Relaxed point defects in Ta2NiPt3 (Pmmm)

Each is one defect in a periodic cell, named by the atoms that it adds and removes. Nearby atoms may have rearranged, and its site needn't be the most stable one. Unless it was free, the lattice is the bulk crystal's, which may come from another functional.

One Ni vacancy (Ni7Pt24Ta16), relaxed in r2SCAN:
47
Lattice="-5.7284 0 -7.5407 -5.7284 0 7.5407 5.7284 8.4092 0" pbc="T T T"
Pt -4.304 1.436 -5.797
Pt -1.437 6.964 -5.747
Ta -2.864 0.006 -3.77
Pt -5.728 2.815 -3.794
Pt -2.864 2.813 -3.77
Pt -2.864 5.551 -3.77
Pt 0 5.555 -3.766
Ta 0 8.402 -3.78
Pt -7.155 1.425 -1.795
Pt -4.302 1.425 -1.795
Ta -7.168 4.193 -1.791
Ta -4.289 4.193 -1.791
Ta -1.426 4.183 -1.764
Ta 1.426 4.183 -1.764
Pt -4.291 6.964 -1.793
Pt -1.432 6.969 -1.799
Pt 1.432 6.969 -1.799
Pt -1.424 1.436 -1.744
Ni -8.563 2.89 0
Ni -5.728 2.893 0
Ni -2.893 2.89 0
Ni -5.728 5.518 0
Ni -2.843 5.498 0
Ni 0 5.512 0
Ni 2.843 5.498 0
Ta -5.728 8.355 0
Ta -2.852 8.398 0
Ta 0 8.407 0
Ta 2.852 8.398 0
Pt -1.424 1.436 1.744
Pt -7.155 1.425 1.795
Pt -4.302 1.425 1.795
Ta -7.168 4.193 1.791
Ta -4.289 4.193 1.791
Ta -1.426 4.183 1.764
Ta 1.426 4.183 1.764
Pt -4.291 6.964 1.793
Pt -1.432 6.969 1.799
Pt 1.432 6.969 1.799
Ta -2.864 0.006 3.77
Pt -5.728 2.815 3.794
Pt -2.864 2.813 3.77
Pt -2.864 5.551 3.77
Pt 0 5.555 3.766
Ta 0 8.402 3.78
Pt -1.437 6.964 5.747
Pt -4.304 1.436 5.797
